Relaxed structures from a DFT study of Ge at the Σ5 (001) twist grain boundary in bcc Mo

They can include metastable forms and reference structures, such as a clean host or a free molecule. Learned potentials proposed many of the starting structures, and made any amorphous part.

A periodic cell (GeMo163), relaxed in r2SCAN with the first 32 atoms held:
164
Lattice="9.9636 0 0 0 9.9636 0 -1.9842 1.9842 26.1971" pbc="T T T"
Mo 8.542 0.077 0
Mo 5.398 1.915 0
Mo 3.56 5.059 0
Mo 0.416 6.897 0
Mo 2.547 2.244 0.391
Mo 6.412 4.729 0.389
Mo 7.529 7.226 0.391
Mo 1.431 9.711 0.389
Mo 3.637 0.346 1.726
Mo 0.344 1.646 1.73
Mo 8.619 5.328 1.726
Mo 5.326 6.629 1.73
Mo 7.367 2.426 1.924
Mo 4.48 3.487 1.946
Mo 1.596 4.55 1.923
Mo 2.384 7.408 1.924
Mo 9.462 8.469 1.946
Mo 6.578 9.532 1.923
Mo 4.986 2.981 24.251
Mo 1.066 5.079 24.274
Mo 3.925 5.868 24.273
Mo 0.004 7.963 24.251
Mo 6.049 10.062 24.274
Mo -1.057 10.85 24.273
Mo 1.845 2.138 24.471
Mo -1.837 3.827 24.467
Mo 6.827 7.12 24.471
Mo 3.145 8.81 24.467
Mo 6.228 4.914 25.808
Mo -1.239 6.03 25.807
Mo 1.246 9.896 25.808
Mo 3.743 11.012 25.807
Mo 8.485 0.493 3.421
Mo 5.454 1.496 3.414
Mo 2.481 2.451 3.399
Mo 9.461 3.485 3.408
Mo 6.476 4.521 3.398
Mo 3.504 5.476 3.419
Mo 0.473 6.478 3.415
Mo 7.462 7.434 3.4
Mo 4.479 8.468 3.414
Mo 1.496 9.502 3.395
Mo 3.483 0.485 4.947
Mo 0.49 1.503 4.942
Mo 8.465 5.468 4.943
Mo 5.472 6.483 4.947
Mo 7.462 2.489 4.984
Mo 4.478 3.483 5
Mo 1.495 4.479 4.989
Mo 2.482 7.47 4.986
Mo 9.46 8.466 5
Mo 6.474 9.462 4.995
Mo 9.459 3.481 6.541
Mo 6.464 4.485 6.546
Mo 1.486 9.464 6.536
Mo 5.47 1.491 6.553
Mo 2.484 2.485 6.554
Mo 3.483 5.473 6.557
Mo 0.487 6.472 6.554
Mo 7.464 7.469 6.55
Mo 4.479 8.465 6.554
Mo 8.464 10.45 6.563
Mo 0.484 1.492 8.088
Mo 7.469 2.488 8.11
Mo 1.487 4.49 8.141
Mo 8.46 5.48 8.101
Mo 5.47 6.468 8.107
Mo 2.487 7.468 8.115
Mo 3.473 10.454 8.104
Mo 4.476 3.472 8.151
Mo -0.51 8.457 8.151
Mo 6.459 9.467 8.157
Mo 5.475 1.497 9.684
Mo 2.481 2.522 9.699
Mo -0.498 3.486 9.668
Mo 6.443 4.485 9.685
Mo 3.478 5.442 9.697
Mo 0.493 6.474 9.686
Mo 7.469 7.507 9.703
Mo 4.495 8.464 9.7
Mo 1.459 9.453 9.666
Mo 8.444 10.414 9.705
Mo 0.481 1.48 11.126
Mo 7.567 2.564 11.167
Mo 8.361 5.412 11.173
Mo 5.45 6.447 11.181
Mo 2.588 7.525 11.185
Mo 3.344 10.397 11.184
Mo 1.341 4.613 11.338
Mo 4.601 3.297 11.367
Mo -0.334 8.307 11.377
Mo 6.293 9.623 11.386
Ge 2.366 2.652 12.639
Mo 3.533 5.185 12.723
Mo 7.411 7.716 12.696
Mo 8.516 10.204 12.706
Mo -0.396 3.048 13.082
Mo 6.43 4.87 13.083
Mo 4.592 8.018 13.144
Mo 1.374 9.967 13.151
Mo 6.746 2.051 13.471
Mo -0.734 5.908 13.472
Mo 1.752 7.032 13.476
Mo 4.208 10.916 13.489
Mo -0.131 8.12 14.821
Mo 6.117 9.831 14.822
Mo 4.895 3.109 14.881
Mo 1.142 4.862 14.86
Mo 7.995 3.984 15.03
Mo 4.062 6.081 15.002
Mo 6.935 6.872 15.024
Mo 3.003 8.973 15.018
Mo -0.932 11.052 15.024
Mo 1.968 1.926 15.053
Mo 6.951 1.989 16.494
Mo 0.016 3.006 16.503
Mo 3.009 3.99 16.498
Mo 5.997 4.96 16.513
Mo -0.942 5.979 16.495
Mo 1.97 6.973 16.489
Mo 4.992 7.99 16.502
Mo 7.99 8.968 16.503
Mo 1.024 9.954 16.506
Mo 4.029 10.968 16.512
Mo -0.002 7.97 18.039
Mo 6 9.96 18.045
Mo 2.006 1.985 18.1
Mo 4.984 2.989 18.06
Mo 7.984 3.981 18.099
Mo 1.016 4.977 18.053
Mo 3.999 5.979 18.081
Mo 6.987 6.968 18.088
Mo 3 8.966 18.091
Mo -0.979 10.961 18.084
Mo 6.982 1.989 19.64
Mo 0.01 2.988 19.65
Mo 3.001 3.979 19.642
Mo -0.985 5.977 19.645
Mo 2.002 6.974 19.638
Mo 4.993 7.968 19.646
Mo 7.981 8.959 19.642
Mo 5.995 4.977 19.655
Mo 1.009 9.956 19.651
Mo 3.994 10.954 19.652
Mo 4.991 2.986 21.2
Mo 1.005 4.983 21.204
Mo 3.993 5.97 21.209
Mo 6.975 6.971 21.248
Mo 0.01 7.968 21.194
Mo 5.987 9.963 21.203
Mo -0.988 10.951 21.21
Mo 1.992 1.989 21.252
Mo 7.991 3.977 21.253
Mo 3.01 8.959 21.252
Mo 6.978 2.007 22.779
Mo 0.007 2.984 22.789
Mo 2.999 3.959 22.783
Mo 6.024 4.982 22.801
Mo -1.026 5.968 22.794
Mo 1.997 6.989 22.779
Mo 4.989 7.966 22.785
Mo 7.981 8.941 22.782
Mo 1.042 9.963 22.799
Mo 3.955 10.949 22.798

A periodic cell (GeMo163), relaxed in r2SCAN with the first 32 atoms held:
164
Lattice="9.9636 0 0 0 9.9636 0 -1.9842 1.9842 26.1971" pbc="T T T"
Mo 8.542 0.077 0
Mo 5.398 1.915 0
Mo 3.56 5.059 0
Mo 0.416 6.897 0
Mo 2.547 2.244 0.391
Mo 6.412 4.729 0.389
Mo 7.529 7.226 0.391
Mo 1.431 9.711 0.389
Mo 3.637 0.346 1.726
Mo 0.344 1.646 1.73
Mo 8.619 5.328 1.726
Mo 5.326 6.629 1.73
Mo 7.367 2.426 1.924
Mo 4.48 3.487 1.946
Mo 1.596 4.55 1.923
Mo 2.384 7.408 1.924
Mo 9.462 8.469 1.946
Mo 6.578 9.532 1.923
Mo 4.986 2.981 24.251
Mo 1.066 5.079 24.274
Mo 3.925 5.868 24.273
Mo 0.004 7.963 24.251
Mo 6.049 10.062 24.274
Mo -1.057 10.85 24.273
Mo 1.845 2.138 24.471
Mo -1.837 3.827 24.467
Mo 6.827 7.12 24.471
Mo 3.145 8.81 24.467
Mo 6.228 4.914 25.808
Mo -1.239 6.03 25.807
Mo 1.246 9.896 25.808
Mo 3.743 11.012 25.807
Mo 8.491 0.496 3.418
Mo 5.459 1.497 3.414
Mo 2.486 2.454 3.4
Mo 9.467 3.488 3.412
Mo 6.482 4.522 3.395
Mo 3.507 5.478 3.417
Mo 0.477 6.481 3.414
Mo 7.468 7.437 3.403
Mo 4.483 8.469 3.407
Mo 1.501 9.503 3.399
Mo 3.491 0.49 4.946
Mo 0.497 1.508 4.946
Mo 8.474 5.471 4.944
Mo 5.479 6.489 4.942
Mo 7.472 2.491 4.983
Mo 4.488 3.49 4.997
Mo 1.503 4.484 4.993
Mo 2.49 7.474 4.987
Mo 9.472 8.47 5.002
Mo 6.485 9.467 4.992
Mo 2.495 2.492 6.549
Mo 6.48 4.491 6.536
Mo 4.49 8.472 6.54
Mo 1.496 9.472 6.548
Mo 5.483 1.498 6.554
Mo -0.489 3.487 6.551
Mo 3.494 5.48 6.561
Mo 0.501 6.48 6.553
Mo 7.479 7.478 6.555
Mo 8.478 10.459 6.559
Mo 0.503 1.501 8.106
Mo 7.478 2.489 8.107
Mo 4.49 3.478 8.144
Mo 8.47 5.481 8.103
Mo 5.489 6.478 8.088
Mo 2.503 7.478 8.112
Mo 6.487 9.474 8.148
Mo 3.488 10.464 8.108
Mo 1.501 4.494 8.15
Mo -0.481 8.463 8.159
Mo 5.484 1.494 9.684
Mo 2.5 2.525 9.694
Mo -0.464 3.483 9.69
Mo 6.476 4.481 9.661
Mo 3.497 5.445 9.703
Mo 0.503 6.471 9.685
Mo 7.497 7.516 9.701
Mo 4.519 8.479 9.67
Mo 1.484 9.467 9.693
Mo 8.471 10.422 9.707
Mo 5.498 6.487 11.124
Mo 0.529 1.52 11.177
Mo 7.579 2.553 11.169
Mo 8.374 5.399 11.169
Mo 2.635 7.535 11.184
Mo 3.387 10.405 11.188
Mo 4.642 3.352 11.337
Mo 1.375 4.67 11.373
Mo -0.31 8.306 11.385
Mo 6.309 9.624 11.382
Ge 3.613 5.313 12.637
Mo 2.447 2.78 12.722
Mo 7.43 7.727 12.701
Mo 8.53 10.212 12.698
Mo -0.44 3.089 13.085
Mo 6.372 4.925 13.088
Mo 4.615 7.958 13.154
Mo 1.379 9.923 13.154
Mo 6.721 2.059 13.469
Mo -0.763 5.916 13.472
Mo 1.776 7.018 13.484
Mo 4.231 10.898 13.479
Mo -0.13 8.095 14.826
Mo 6.117 9.808 14.816
Mo 4.845 3.102 14.864
Mo 1.091 4.857 14.878
Mo 1.924 1.886 15.004
Mo 7.955 3.982 15.027
Mo 6.919 6.876 15.024
Mo 2.984 8.957 15.014
Mo -0.95 11.055 15.025
Mo 4.016 6.038 15.052
Mo 6.927 1.984 16.49
Mo -0.012 3.005 16.507
Mo 2.977 3.973 16.497
Mo 5.97 4.958 16.507
Mo -0.966 5.974 16.498
Mo 1.957 6.96 16.506
Mo 4.962 7.972 16.5
Mo 7.959 8.959 16.502
Mo 0.994 9.937 16.508
Mo 4.016 10.953 16.493
Mo 4.969 2.987 18.05
Mo -0.015 7.968 18.041
Mo 5.987 9.957 18.042
Mo 1.989 1.981 18.089
Mo 7.965 3.978 18.097
Mo 1 4.975 18.063
Mo 3.982 5.974 18.092
Mo 6.967 6.963 18.091
Mo 2.986 8.957 18.09
Mo -0.999 10.956 18.08
Mo 6.968 1.986 19.636
Mo -0.005 2.983 19.649
Mo 2.987 3.976 19.642
Mo -0.999 5.974 19.648
Mo 1.989 6.972 19.643
Mo 4.981 7.967 19.646
Mo 7.97 8.96 19.641
Mo 3.982 10.953 19.646
Mo 5.979 4.972 19.655
Mo 0.998 9.956 19.653
Mo 1.984 1.988 21.249
Mo 4.981 2.983 21.196
Mo 0.996 4.981 21.208
Mo 3.985 5.969 21.212
Mo -0.001 7.966 21.196
Mo 5.978 9.963 21.202
Mo -0.997 10.95 21.207
Mo 7.982 3.976 21.252
Mo 6.965 6.97 21.25
Mo 2.999 8.959 21.251
Mo 6.973 2.006 22.776
Mo 0.001 2.982 22.787
Mo 2.994 3.957 22.783
Mo 6.018 4.98 22.801
Mo -1.032 5.966 22.796
Mo 1.992 6.988 22.78
Mo 4.984 7.964 22.786
Mo 7.976 8.939 22.782
Mo 1.036 9.961 22.798
Mo 3.95 10.947 22.797

A periodic cell (GeMo163), relaxed in r2SCAN with the first 32 atoms held:
164
Lattice="9.9636 0 0 0 9.9636 0 -1.9842 1.9842 26.1971" pbc="T T T"
Mo 8.542 0.077 0
Mo 5.398 1.915 0
Mo 3.56 5.059 0
Mo 0.416 6.897 0
Mo 2.547 2.244 0.391
Mo 6.412 4.729 0.389
Mo 7.529 7.226 0.391
Mo 1.431 9.711 0.389
Mo 3.637 0.346 1.726
Mo 0.344 1.646 1.73
Mo 8.619 5.328 1.726
Mo 5.326 6.629 1.73
Mo 7.367 2.426 1.924
Mo 4.48 3.487 1.946
Mo 1.596 4.55 1.923
Mo 2.384 7.408 1.924
Mo 9.462 8.469 1.946
Mo 6.578 9.532 1.923
Mo 4.986 2.981 24.251
Mo 1.066 5.079 24.274
Mo 3.925 5.868 24.273
Mo 0.004 7.963 24.251
Mo 6.049 10.062 24.274
Mo -1.057 10.85 24.273
Mo 1.845 2.138 24.471
Mo -1.837 3.827 24.467
Mo 6.827 7.12 24.471
Mo 3.145 8.81 24.467
Mo 6.228 4.914 25.808
Mo -1.239 6.03 25.807
Mo 1.246 9.896 25.808
Mo 3.743 11.012 25.807
Mo 8.488 0.489 3.418
Mo 5.459 1.49 3.41
Mo 2.485 2.445 3.4
Mo 9.464 3.481 3.405
Mo 6.479 4.513 3.395
Mo 3.508 5.471 3.415
Mo 0.476 6.472 3.408
Mo 7.465 7.427 3.398
Mo 4.482 8.462 3.41
Mo 1.498 9.496 3.392
Mo 3.486 0.477 4.948
Mo 0.494 1.492 4.949
Mo 8.471 5.458 4.949
Mo 5.477 6.474 4.945
Mo 7.468 2.475 4.987
Mo 4.487 3.475 5.005
Mo 1.5 4.468 4.99
Mo 2.488 7.459 4.998
Mo 9.465 8.456 5.001
Mo 6.477 9.452 4.998
Mo 5.478 1.47 6.547
Mo -0.496 3.475 6.542
Mo 6.469 4.468 6.537
Mo 3.491 5.453 6.549
Mo 0.495 6.459 6.531
Mo 4.491 8.448 6.546
Mo 1.494 9.453 6.527
Mo 2.492 2.472 6.557
Mo 7.474 7.459 6.555
Mo 8.476 10.442 6.562
Mo 0.493 1.472 8.093
Mo 7.482 2.47 8.109
Mo 1.49 4.452 8.142
Mo 8.462 5.464 8.099
Mo 5.491 6.454 8.086
Mo 2.5 7.439 8.127
Mo 3.48 10.44 8.104
Mo 4.493 3.445 8.155
Mo -0.502 8.443 8.155
Mo 6.48 9.457 8.155
Mo 0.484 6.443 9.616
Mo 1.472 9.421 9.633
Mo 5.463 1.46 9.67
Mo 2.504 2.494 9.727
Mo -0.476 3.462 9.68
Mo 6.465 4.465 9.672
Mo 3.489 5.38 9.68
Mo 7.491 7.506 9.731
Mo 4.506 8.444 9.668
Mo 8.45 10.384 9.735
Mo 0.498 1.487 11.145
Mo 5.472 6.449 11.132
Ge 2.612 7.438 11.129
Mo 7.573 2.55 11.168
Mo 8.361 5.407 11.183
Mo 3.317 10.317 11.208
Mo 4.695 3.267 11.41
Mo 1.281 4.696 11.399
Mo 6.231 9.636 11.401
Mo -0.101 8.225 11.495
Mo 3.545 5.242 12.634
Mo 7.49 7.749 12.634
Mo 8.508 10.18 12.648
Mo 2.433 2.789 12.669
Mo -0.383 3.015 13.113
Mo 6.372 4.99 13.145
Mo 4.788 7.91 13.24
Mo 1.205 10.122 13.347
Mo 6.753 2.057 13.477
Mo -0.75 5.928 13.485
Mo 1.825 7.094 13.507
Mo 4.182 10.927 13.465
Mo 4.849 3.149 14.808
Mo 1.149 4.886 14.813
Mo -0.096 8.108 14.831
Mo 6.099 9.841 14.811
Mo 1.952 1.956 15.044
Mo 7.981 3.995 15.022
Mo 4.06 6.07 15.019
Mo 6.957 6.906 15.015
Mo 2.997 8.994 14.971
Mo -0.959 11.051 15.029
Mo 6.944 2.003 16.494
Mo -0.005 3.02 16.511
Mo 2.997 4.008 16.506
Mo 5.998 4.981 16.507
Mo -0.95 5.993 16.504
Mo 1.973 6.995 16.5
Mo 4.984 7.999 16.506
Mo 7.978 8.98 16.496
Mo 1.009 9.966 16.532
Mo 4.026 10.97 16.497
Mo 4.979 3 18.038
Mo 1.013 4.994 18.045
Mo -0.002 7.985 18.047
Mo 5.996 9.971 18.043
Mo 2.001 2 18.099
Mo 7.976 3.992 18.095
Mo 3.994 5.993 18.083
Mo 6.982 6.979 18.088
Mo 2.998 8.977 18.081
Mo -0.987 10.971 18.086
Mo 6.975 1.999 19.64
Mo 2.997 3.989 19.646
Mo 1.998 6.985 19.64
Mo 4.989 7.978 19.65
Mo 7.978 8.97 19.642
Mo 3.992 10.965 19.646
Mo 0.005 2.997 19.65
Mo 5.99 4.985 19.653
Mo -0.988 5.986 19.651
Mo 1.007 9.967 19.662
Mo 4.989 2.992 21.193
Mo 1.004 4.989 21.202
Mo 3.992 5.977 21.208
Mo 6.972 6.977 21.247
Mo 0.006 7.973 21.197
Mo 3.007 8.965 21.249
Mo 5.985 9.97 21.201
Mo -0.991 10.958 21.208
Mo 1.99 1.996 21.251
Mo 7.988 3.985 21.251
Mo 6.977 2.01 22.78
Mo 0.006 2.988 22.789
Mo 2.998 3.961 22.785
Mo 6.021 4.984 22.801
Mo -1.028 5.971 22.799
Mo 1.996 6.991 22.779
Mo 4.987 7.97 22.788
Mo 7.98 8.943 22.784
Mo 1.042 9.966 22.803
Mo 3.954 10.953 22.797

A periodic cell (GeMo163), relaxed in r2SCAN with the first 32 atoms held:
164
Lattice="9.9636 0 0 0 9.9636 0 -1.9842 1.9842 26.1971" pbc="T T T"
Mo 8.542 0.077 0
Mo 5.398 1.915 0
Mo 3.56 5.059 0
Mo 0.416 6.897 0
Mo 2.547 2.244 0.391
Mo 6.412 4.729 0.389
Mo 7.529 7.226 0.391
Mo 1.431 9.711 0.389
Mo 3.637 0.346 1.726
Mo 0.344 1.646 1.73
Mo 8.619 5.328 1.726
Mo 5.326 6.629 1.73
Mo 7.367 2.426 1.924
Mo 4.48 3.487 1.946
Mo 1.596 4.55 1.923
Mo 2.384 7.408 1.924
Mo 9.462 8.469 1.946
Mo 6.578 9.532 1.923
Mo 4.986 2.981 24.251
Mo 1.066 5.079 24.274
Mo 3.925 5.868 24.273
Mo 0.004 7.963 24.251
Mo 6.049 10.062 24.274
Mo -1.057 10.85 24.273
Mo 1.845 2.138 24.471
Mo -1.837 3.827 24.467
Mo 6.827 7.12 24.471
Mo 3.145 8.81 24.467
Mo 6.228 4.914 25.808
Mo -1.239 6.03 25.807
Mo 1.246 9.896 25.808
Mo 3.743 11.012 25.807
Mo 8.488 0.499 3.419
Mo 5.456 1.501 3.408
Mo 2.483 2.457 3.396
Mo 9.466 3.493 3.406
Mo 6.48 4.526 3.394
Mo 3.506 5.482 3.418
Mo 0.475 6.485 3.409
Mo 7.466 7.439 3.399
Mo 4.483 8.474 3.405
Mo 1.499 9.508 3.397
Mo 0.494 1.512 4.944
Mo 8.469 5.478 4.947
Mo 5.477 6.495 4.949
Mo 3.486 0.498 4.957
Mo 7.467 2.498 4.989
Mo 4.483 3.496 4.997
Mo 1.497 4.491 4.998
Mo 2.489 7.481 4.988
Mo 9.469 8.475 5.007
Mo 6.481 9.471 4.995
Mo 5.475 1.506 6.531
Mo 2.49 2.507 6.54
Mo -0.491 3.5 6.541
Mo 6.475 4.493 6.537
Mo 0.495 6.496 6.548
Mo 4.482 8.478 6.533
Mo 1.487 9.484 6.541
Mo 8.469 0.501 6.564
Mo 3.49 5.489 6.563
Mo 7.468 7.482 6.554
Mo 0.484 1.51 8.085
Mo 7.478 2.499 8.105
Mo 4.49 3.509 8.143
Mo 8.459 5.493 8.102
Mo 5.481 6.493 8.093
Mo 2.498 7.486 8.11
Mo 3.478 10.487 8.122
Mo 1.487 4.516 8.153
Mo -0.5 8.467 8.159
Mo 6.483 9.481 8.155
Mo 5.496 1.522 9.618
Mo 4.509 8.504 9.644
Mo 2.489 2.582 9.676
Mo -0.484 3.496 9.678
Mo 6.457 4.501 9.674
Mo 3.477 5.466 9.728
Mo 0.516 6.503 9.67
Mo 7.493 7.54 9.731
Mo 1.474 9.482 9.664
Mo 8.451 10.418 9.735
Mo 0.511 1.513 11.133
Mo 5.485 6.474 11.145
Ge 3.367 10.488 11.13
Mo 7.582 2.554 11.18
Mo 8.369 5.41 11.172
Mo 2.655 7.596 11.198
Mo 4.698 3.271 11.394
Mo 1.287 4.693 11.412
Mo -0.248 8.288 11.402
Mo 6.084 9.702 11.499
Mo 2.438 2.72 12.634
Mo 7.438 7.748 12.648
Mo 8.459 10.178 12.636
Mo 3.549 5.175 12.673
Mo -0.386 2.976 13.139
Mo 6.372 4.948 13.112
Mo 1.201 10.015 13.245
Mo 4.777 7.811 13.334
Mo 6.741 2.038 13.485
Mo -0.762 5.909 13.478
Mo 1.808 7.001 13.465
Mo 4.165 10.837 13.509
Mo 4.84 3.077 14.816
Mo 1.143 4.812 14.804
Mo -0.109 8.085 14.816
Mo 6.084 9.818 14.829
Mo 1.929 1.891 15.019
Mo 7.974 3.97 15.022
Mo 4.041 6.009 15.041
Mo 6.949 6.873 15.028
Mo 2.994 8.935 14.972
Mo -0.967 11.018 15.015
Mo 6.939 1.97 16.5
Mo -0.01 2.981 16.501
Mo 2.992 3.953 16.506
Mo 5.995 4.943 16.517
Mo -0.954 5.959 16.498
Mo 1.963 6.956 16.492
Mo 4.981 7.961 16.526
Mo 7.974 8.945 16.496
Mo 1.004 9.927 16.512
Mo 4.016 10.932 16.505
Mo 4.975 2.969 18.042
Mo 1.009 4.963 18.04
Mo -0.008 7.956 18.04
Mo 5.99 9.942 18.049
Mo 1.996 1.966 18.091
Mo 7.977 3.967 18.094
Mo 3.991 5.959 18.09
Mo 6.979 6.951 18.093
Mo 2.99 8.944 18.082
Mo -0.991 10.944 18.081
Mo 6.974 1.977 19.642
Mo 0.002 2.973 19.647
Mo 2.992 3.963 19.646
Mo -0.99 5.963 19.649
Mo 1.994 6.96 19.637
Mo 7.974 8.947 19.641
Mo 3.988 10.941 19.649
Mo 5.986 4.963 19.657
Mo 4.984 7.955 19.656
Mo 1.003 9.944 19.656
Mo 1.987 1.979 21.248
Mo 4.985 2.976 21.195
Mo 1 4.972 21.2
Mo 3.988 5.96 21.21
Mo 6.97 6.962 21.248
Mo 0.003 7.958 21.194
Mo 3.003 8.951 21.249
Mo 5.982 9.955 21.204
Mo -0.993 10.943 21.208
Mo 7.986 3.969 21.25
Mo 6.976 2.003 22.78
Mo 0.005 2.978 22.788
Mo 2.996 3.953 22.785
Mo 6.022 4.976 22.802
Mo -1.028 5.962 22.799
Mo 1.994 6.984 22.779
Mo 4.985 7.96 22.79
Mo 7.978 8.935 22.784
Mo 1.039 9.957 22.8
Mo 3.952 10.944 22.797

A periodic cell (GeMo163), relaxed in r2SCAN with the first 32 atoms held:
164
Lattice="9.9636 0 0 0 9.9636 0 -1.9842 1.9842 26.1971" pbc="T T T"
Mo 8.542 0.077 0
Mo 5.398 1.915 0
Mo 3.56 5.059 0
Mo 0.416 6.897 0
Mo 2.547 2.244 0.391
Mo 6.412 4.729 0.389
Mo 7.529 7.226 0.391
Mo 1.431 9.711 0.389
Mo 3.637 0.346 1.726
Mo 0.344 1.646 1.73
Mo 8.619 5.328 1.726
Mo 5.326 6.629 1.73
Mo 7.367 2.426 1.924
Mo 4.48 3.487 1.946
Mo 1.596 4.55 1.923
Mo 2.384 7.408 1.924
Mo 9.462 8.469 1.946
Mo 6.578 9.532 1.923
Mo 4.986 2.981 24.251
Mo 1.066 5.079 24.274
Mo 3.925 5.868 24.273
Mo 0.004 7.963 24.251
Mo 6.049 10.062 24.274
Mo -1.057 10.85 24.273
Mo 1.845 2.138 24.471
Mo -1.837 3.827 24.467
Mo 6.827 7.12 24.471
Mo 3.145 8.81 24.467
Mo 6.228 4.914 25.808
Mo -1.239 6.03 25.807
Mo 1.246 9.896 25.808
Mo 3.743 11.012 25.807
Mo 8.487 0.503 3.419
Mo 5.456 1.504 3.409
Mo 2.48 2.462 3.399
Mo 9.462 3.495 3.41
Mo 6.479 4.53 3.395
Mo 3.503 5.486 3.414
Mo 0.472 6.486 3.411
Mo 7.466 7.444 3.399
Mo 4.481 8.476 3.405
Mo 1.494 9.512 3.396
Mo 3.483 0.502 4.941
Mo 5.474 6.503 4.938
Mo 0.49 1.519 4.955
Mo 7.466 2.506 4.986
Mo 4.48 3.502 4.997
Mo 1.49 4.498 4.994
Mo 8.464 5.486 4.953
Mo 2.481 7.487 4.989
Mo 9.464 8.483 5.003
Mo 6.481 9.481 4.996
Mo 5.472 1.515 6.534
Mo 2.481 2.516 6.542
Mo 6.466 4.506 6.533
Mo 3.481 5.504 6.539
Mo 0.491 6.5 6.545
Mo 4.484 8.491 6.538
Mo 1.486 9.495 6.544
Mo 8.466 0.514 6.562
Mo 9.458 3.508 6.555
Mo 7.471 7.488 6.553
Mo 0.504 1.53 8.111
Mo 7.463 2.52 8.111
Mo 4.463 3.524 8.128
Mo 8.436 5.5 8.118
Mo 5.474 6.508 8.085
Mo 2.499 7.49 8.115
Mo 6.476 9.502 8.147
Mo 3.472 10.494 8.093
Mo 1.475 4.521 8.158
Mo -0.491 8.488 8.159
Mo 5.471 1.524 9.616
Mo 2.5 2.59 9.708
Mo -0.492 3.511 9.699
Mo 6.401 4.501 9.675
Mo 3.45 5.506 9.687
Mo 0.488 6.501 9.665
Mo 7.49 7.563 9.706
Mo 4.507 8.52 9.664
Mo 1.488 9.502 9.688
Mo 8.463 10.452 9.721
Mo 5.508 6.563 11.104
Mo 0.515 1.539 11.153
Mo 7.545 2.557 11.182
Mo 8.325 5.418 11.163
Mo 2.635 7.587 11.19
Mo 3.423 10.476 11.17
Mo 1.275 4.716 11.407
Mo -0.271 8.286 11.391
Mo 6.261 9.662 11.427
Ge 4.954 2.879 11.847
Mo 3.693 5.126 12.537
Mo 2.464 2.764 12.68
Mo 7.448 7.738 12.695
Mo 8.557 10.18 12.665
Mo -0.353 3.009 13.147
Mo 6.358 4.915 13.11
Mo 4.655 7.913 13.166
Mo 1.333 9.983 13.183
Mo 1.813 6.97 13.44
Mo -0.78 5.892 13.47
Mo 6.839 1.969 13.568
Mo 4.209 10.79 13.558
Mo 1.123 4.833 14.829
Mo -0.102 8.053 14.814
Mo 4.88 3.045 14.869
Mo 4.026 5.981 14.949
Mo 6.136 9.762 14.861
Mo 1.959 1.882 15.009
Mo 7.983 3.953 15.035
Mo 6.921 6.838 15.021
Mo 2.989 8.905 15.01
Mo -0.916 10.997 15.042
Mo 6.96 1.951 16.525
Mo 0.008 2.976 16.512
Mo 2.994 3.947 16.485
Mo 5.987 4.923 16.507
Mo -0.955 5.943 16.5
Mo 1.967 6.929 16.49
Mo 4.977 7.93 16.502
Mo 7.988 8.92 16.508
Mo 1.016 9.907 16.512
Mo 4.029 10.914 16.519
Mo 4.983 2.958 18.047
Mo 1.017 4.949 18.047
Mo 0.001 7.938 18.042
Mo 2.005 1.955 18.091
Mo 7.982 3.953 18.102
Mo 3.996 5.944 18.07
Mo 6.982 6.935 18.091
Mo 2.998 8.929 18.087
Mo 5.998 9.923 18.054
Mo -0.98 10.928 18.093
Mo 6.98 1.967 19.647
Mo 2.998 3.955 19.64
Mo -0.988 5.952 19.649
Mo 2 6.948 19.638
Mo 4.989 7.943 19.648
Mo 7.981 8.937 19.647
Mo 0.008 2.964 19.652
Mo 5.989 4.952 19.655
Mo 1.011 9.932 19.655
Mo 3.995 10.932 19.652
Mo 1.992 1.973 21.249
Mo 4.988 2.969 21.197
Mo 1.005 4.964 21.203
Mo 3.992 5.953 21.205
Mo 0.008 7.948 21.195
Mo 3.008 8.942 21.249
Mo 5.986 9.946 21.204
Mo -0.989 10.934 21.213
Mo 7.989 3.962 21.252
Mo 6.972 6.954 21.25
Mo 6.978 1.999 22.781
Mo 0.006 2.975 22.79
Mo 2.998 3.95 22.783
Mo 6.022 4.972 22.802
Mo -1.028 5.958 22.798
Mo 1.996 6.98 22.779
Mo 4.987 7.955 22.787
Mo 7.979 8.932 22.786
Mo 1.042 9.953 22.8
Mo 3.955 10.94 22.797
